Relaxed point defects in CuBC4N4 (P-43m)

Each is one defect in a periodic cell, named by the atoms that it adds and removes. Nearby atoms may have rearranged, and its site needn't be the most stable one. Unless it was free, the lattice is the bulk crystal's, which may come from another functional.

One interstitial N atom (B8C32Cu8N33, charge -3), loosely relaxed in r2SCAN:
81
Lattice="10.7706 0 0 0 10.7706 0 0 0 10.7706" pbc="T T T"
Cu 5.237 0.033 0.186
Cu 0.024 5.245 0.202
C 1.978 1.979 0.989
N 6.662 6.649 0.982
N 9.724 9.721 1.049
N 4.509 4.499 1.081
N 1.121 1.104 1.236
N 6.474 1.015 1.274
N 9.507 4.338 1.277
N 1.008 6.48 1.282
N 4.33 9.513 1.263
C 3.801 3.792 1.672
C 7.29 7.282 1.721
C 9.087 9.084 1.781
C 7.125 1.713 1.938
C 8.88 3.615 1.938
C 1.712 7.132 1.94
C 3.613 8.887 1.931
B 2.77 2.764 2.265
B 8.174 8.168 2.684
B 8.018 2.652 2.836
B 2.654 8.024 2.834
C 3.567 1.76 3.197
C 1.773 3.566 3.2
C 9.068 7.222 3.584
C 7.226 9.056 3.588
C 8.957 1.757 3.745
C 7.09 3.538 3.776
C 3.55 7.099 3.765
C 1.768 8.965 3.752
N 4.18 1.089 3.924
N 1.101 4.178 3.925
N 9.722 6.501 4.214
N 6.505 9.706 4.222
N 9.635 1.092 4.408
N 4.233 6.439 4.431
N 1.113 9.642 4.427
N 6.431 4.211 4.453
Cu 5.272 0.097 5.188
Cu 0.103 5.268 5.185
Cu 0.007 0.01 5.533
Cu 5.361 5.369 5.587
N 6.403 1.195 6.327
N 9.706 4.174 6.306
N 1.204 6.393 6.326
N 4.178 9.701 6.314
N 1.124 1.135 6.638
N 6.52 6.518 6.597
N 9.652 9.649 6.613
N 4.281 4.297 6.778
C 7.102 1.808 7.02
C 9.028 3.536 6.996
C 1.813 7.092 7.022
C 3.54 9.019 7.002
C 1.796 1.817 7.31
C 7.179 7.179 7.285
C 8.989 8.989 7.298
C 3.582 3.608 7.412
B 8.084 2.663 7.936
B 2.671 8.07 7.941
B 2.665 2.69 8.243
B 8.079 8.086 8.219
C 7.236 3.651 8.84
C 3.657 7.22 8.848
C 8.972 1.727 8.852
C 1.732 8.956 8.858
C 8.981 7.176 9.145
C 7.162 8.992 9.135
N 9.641 1.064 9.533
C 3.341 1.796 9.496
C 1.777 3.357 9.504
N 6.632 4.381 9.506
N 4.392 6.616 9.511
N 1.069 9.626 9.537
N 4.275 0.987 9.632
N 0.967 4.289 9.645
N 6.504 9.632 9.845
N 9.616 6.524 9.866
N 2.375 2.388 10.409
Cu 5.573 5.547 10.607
Cu 0.122 0.117 10.682

One interstitial N atom (B8C32Cu8N33, charge -1), loosely relaxed in r2SCAN:
81
Lattice="10.7706 0 0 0 10.7706 0 0 0 10.7706" pbc="T T T"
Cu 4.697 0.665 0.772
N 0.78 1.229 0.752
N 4.16 4.565 0.766
N 9.657 4.282 1.045
N 1.096 6.44 1.047
N 9.613 9.576 1.13
C 1.485 2.001 1.249
N 6.572 6.531 1.153
N 6.435 1.241 1.277
C 3.377 3.867 1.257
N 4.139 9.673 1.271
C 9.054 3.626 1.784
C 1.759 7.038 1.784
C 7.22 1.842 1.883
C 7.255 7.105 1.891
C 3.547 8.878 1.873
C 9.045 8.899 1.878
B 2.643 2.713 2.076
N 3.655 1.665 2.348
B 8.192 2.722 2.749
B 2.665 7.906 2.744
B 8.21 7.949 2.82
C 1.935 3.433 3.313
C 4.082 1.369 3.504
C 9.105 1.776 3.62
C 3.601 6.999 3.634
C 9.186 6.985 3.606
C 7.319 3.644 3.693
C 1.743 8.797 3.672
C 7.338 8.816 3.803
N 1.372 4.017 4.14
N 9.91 6.277 4.167
N 9.742 1.052 4.259
N 4.325 6.374 4.287
N 1.081 9.489 4.324
N 6.653 4.309 4.369
N 4.55 1.026 4.533
N 6.685 9.467 4.505
Cu 0.29 5.146 5.234
Cu 0.008 10.668 5.386
Cu 5.48 5.372 5.463
Cu 5.598 10.573 5.592
N 9.859 4.141 6.365
N 1.282 6.319 6.373
N 1.134 1.021 6.484
N 4.356 4.24 6.528
N 6.638 0.998 6.647
N 6.487 6.545 6.58
N 4.354 9.564 6.595
N 9.622 9.674 6.551
C 1.777 1.747 7.115
C 3.62 3.589 7.139
C 9.112 3.605 7.07
C 1.817 7.061 7.083
C 7.213 1.855 7.172
C 3.534 8.973 7.159
C 8.919 9.067 7.241
C 7.102 7.257 7.255
B 2.636 2.721 8.012
B 8.119 2.824 8.016
B 2.593 8.06 8.022
B 7.98 8.198 8.166
C 1.673 3.679 8.826
C 7.245 3.812 8.875
C 1.598 8.924 8.879
C 8.916 1.837 8.951
C 3.578 7.269 8.962
C 3.451 1.893 9.075
C 8.897 7.283 9.071
C 7.066 9.116 9.063
N 0.999 4.351 9.486
N 6.595 4.511 9.531
N 0.884 9.565 9.526
N 9.423 0.994 9.56
N 4.399 6.745 9.585
N 9.576 6.591 9.703
N 6.388 9.794 9.715
N 3.994 1.342 9.939
Cu 10.544 10.638 10.63
Cu 10.712 5.398 10.679
Cu 5.504 5.603 10.659

One interstitial N atom (B8C32Cu8N33, charge +1), loosely relaxed in r2SCAN:
81
Lattice="10.7706 0 0 0 10.7706 0 0 0 10.7706" pbc="T T T"
Cu 0.005 5.301 0.001
Cu 5.401 5.392 0.043
N 1.654 0.423 0.364
N 6.549 6.585 1.025
N 4.333 9.605 1.042
N 9.691 9.614 0.957
N 6.484 1.108 1.121
N 9.64 4.248 1.136
N 1.132 6.458 1.084
N 1.81 1.257 1.215
N 4.302 4.448 1.253
C 1.797 7.143 1.738
C 7.18 7.263 1.717
C 3.648 8.955 1.713
C 9.027 9.029 1.7
C 7.128 1.786 1.803
C 8.956 3.599 1.807
C 3.677 3.87 2.037
C 1.893 2.107 2.061
B 2.716 8.07 2.633
B 8.078 8.178 2.634
B 8.043 2.691 2.72
B 2.788 2.991 2.991
C 1.804 9.012 3.524
C 7.177 9.13 3.506
C 8.954 1.776 3.626
C 7.136 3.605 3.633
C 3.613 7.177 3.581
C 8.927 7.266 3.593
C 3.676 2.022 3.854
C 1.822 3.861 3.872
N 1.135 9.683 4.19
N 6.519 9.801 4.179
N 9.63 1.102 4.281
N 6.472 4.275 4.304
N 4.27 6.517 4.267
N 9.512 6.578 4.315
N 4.298 1.227 4.423
N 0.975 4.411 4.431
Cu 0.018 10.768 5.344
Cu 5.393 0.008 5.38
Cu 5.367 5.396 5.39
Cu 10.517 5.461 5.47
N 4.324 9.59 6.41
N 9.69 9.605 6.42
N 1.136 1.076 6.478
N 4.266 4.28 6.501
N 1.035 6.425 6.481
N 6.505 6.498 6.469
N 6.51 1.016 6.573
N 9.484 4.31 6.57
C 1.884 6.986 7.027
C 3.684 8.865 7.043
C 1.807 1.739 7.149
C 7.197 7.141 7.139
C 9.046 8.937 7.112
C 7.127 1.722 7.25
C 3.611 3.591 7.162
C 8.884 3.594 7.252
B 2.797 7.905 7.914
B 8.139 8.031 8.045
B 2.725 2.645 8.064
B 8.022 2.642 8.161
C 1.732 8.736 8.729
C 3.663 1.729 8.946
C 3.697 7.059 8.888
C 8.965 1.697 8.999
C 1.814 3.525 9.013
C 9.034 7.095 8.961
C 7.242 8.958 8.965
C 7.139 3.512 9.128
N 0.849 9.27 9.252
N 9.63 0.947 9.57
N 4.347 1.064 9.601
N 4.345 6.441 9.618
N 9.68 6.409 9.634
N 6.575 9.633 9.629
N 1.149 4.181 9.698
N 6.502 4.191 9.815
Cu 0.025 10.581 10.523
Cu 5.422 10.749 10.741

One interstitial N atom (B8C32Cu8N33, charge -2, atomic moments summing to 0.8 μB), loosely relaxed in r2SCAN:
81
Lattice="10.7706 0 0 0 10.7706 0 0 0 10.7706" pbc="T T T"
Cu 10.75 5.301 0.112
Cu 5.292 10.76 0.108
N 6.654 6.645 0.986
C 1.971 1.969 1.05
N 4.502 4.488 1.068
N 9.716 9.714 1.065
N 6.456 1.06 1.235
N 1.05 6.461 1.244
N 4.298 9.554 1.247
N 1.107 1.095 1.262
N 9.55 4.306 1.26
C 3.799 3.788 1.672
C 7.279 7.274 1.732
C 9.077 9.076 1.793
C 7.116 1.735 1.909
C 8.907 3.605 1.923
C 1.731 7.121 1.912
C 3.602 8.911 1.915
B 2.769 2.763 2.291
B 8.164 8.16 2.699
B 8.019 2.656 2.823
B 2.659 8.024 2.821
C 3.578 1.774 3.234
C 1.784 3.576 3.233
C 9.061 7.216 3.6
C 7.217 9.054 3.601
C 8.953 1.758 3.729
C 3.553 7.095 3.749
C 1.766 8.957 3.733
C 7.091 3.546 3.756
N 4.191 1.109 3.964
N 1.118 4.189 3.962
N 9.721 6.498 4.226
N 6.498 9.711 4.229
N 9.634 1.105 4.4
N 6.428 4.21 4.437
N 4.22 6.43 4.426
N 1.115 9.637 4.408
Cu 5.277 0.099 5.203
Cu 0.103 5.275 5.199
Cu 0.014 0.013 5.491
Cu 5.351 5.354 5.577
N 9.723 4.168 6.32
N 4.173 9.719 6.327
N 6.4 1.194 6.352
N 1.203 6.394 6.35
N 1.125 1.135 6.62
N 6.51 6.51 6.585
N 9.662 9.66 6.597
N 4.278 4.287 6.779
C 7.111 1.805 7.036
C 9.04 3.529 7.006
C 1.81 7.104 7.037
C 3.535 9.034 7.012
C 1.792 1.804 7.302
C 7.175 7.178 7.259
C 8.993 8.995 7.269
C 3.593 3.606 7.43
B 8.094 2.662 7.947
B 2.669 8.085 7.951
B 8.082 8.086 8.184
B 2.663 2.677 8.253
C 7.243 3.654 8.844
C 3.659 7.231 8.85
C 8.984 1.734 8.871
C 1.739 8.972 8.875
C 8.981 7.18 9.115
C 7.17 8.991 9.104
C 3.305 1.79 9.529
C 1.777 3.316 9.533
N 6.63 4.384 9.502
N 4.391 6.618 9.507
N 9.653 1.077 9.558
N 1.083 9.642 9.561
N 4.22 0.977 9.691
N 0.962 4.229 9.694
N 9.619 6.526 9.828
N 6.513 9.633 9.811
N 2.362 2.37 10.432
Cu 5.57 5.552 10.596
Cu 0.116 0.11 10.7

One interstitial N atom (B8C32Cu8N33, atomic moments summing to 0.9 μB), loosely relaxed in r2SCAN:
81
Lattice="10.7706 0 0 0 10.7706 0 0 0 10.7706" pbc="T T T"
N 0.759 1.258 0.72
Cu 4.7 0.659 0.781
N 4.199 4.532 0.769
N 9.667 4.287 1.035
N 1.1 6.421 1.034
N 9.615 9.583 1.138
C 1.469 2.03 1.207
N 6.574 6.533 1.155
N 6.398 1.297 1.349
C 3.422 3.825 1.253
N 4.152 9.622 1.267
C 9.074 3.636 1.786
C 1.758 7.012 1.78
C 7.211 1.885 1.923
C 7.259 7.104 1.893
C 3.548 8.842 1.871
C 9.047 8.907 1.887
B 2.628 2.713 2.038
N 3.599 1.569 2.306
B 2.659 7.871 2.747
B 8.229 2.744 2.77
B 8.216 7.946 2.822
C 1.966 3.408 3.305
C 4.102 1.334 3.432
C 9.135 1.779 3.625
C 3.607 6.976 3.634
C 9.193 6.982 3.604
C 7.368 3.667 3.726
C 1.743 8.771 3.673
C 7.338 8.804 3.819
N 1.396 3.999 4.124
N 9.92 6.267 4.153
N 9.763 1.043 4.26
N 4.338 6.361 4.288
N 1.085 9.461 4.331
N 6.694 4.322 4.403
N 4.609 1.02 4.458
N 6.673 9.444 4.515
Cu 0.301 5.117 5.203
Cu 0.011 10.653 5.39
Cu 5.494 5.38 5.476
Cu 5.548 10.597 5.572
N 9.868 4.124 6.347
N 1.285 6.312 6.355
N 1.157 1.004 6.465
N 4.371 4.235 6.526
N 6.468 6.581 6.6
N 4.401 9.534 6.63
N 9.599 9.689 6.565
N 6.581 1.03 6.684
C 1.784 1.745 7.097
C 3.626 3.592 7.135
C 9.119 3.597 7.055
C 1.816 7.055 7.067
C 7.188 1.87 7.193
C 3.569 8.949 7.177
C 7.069 7.296 7.284
C 8.888 9.103 7.266
B 2.623 2.734 7.994
B 8.125 2.835 8.014
B 2.588 8.046 8.019
B 7.945 8.241 8.201
C 1.656 3.691 8.799
C 8.917 1.837 8.939
C 7.268 3.831 8.88
C 1.604 8.925 8.876
C 3.558 7.247 8.967
C 3.422 1.907 9.078
C 8.865 7.323 9.1
C 7.026 9.169 9.1
N 9.415 0.985 9.543
N 0.983 4.365 9.457
N 6.614 4.523 9.538
N 0.903 9.571 9.532
N 4.38 6.727 9.593
N 9.554 6.622 9.713
N 6.349 9.848 9.751
N 3.956 1.352 9.941
Cu 10.54 10.637 10.624
Cu 10.696 5.411 10.655
Cu 5.508 5.605 10.658
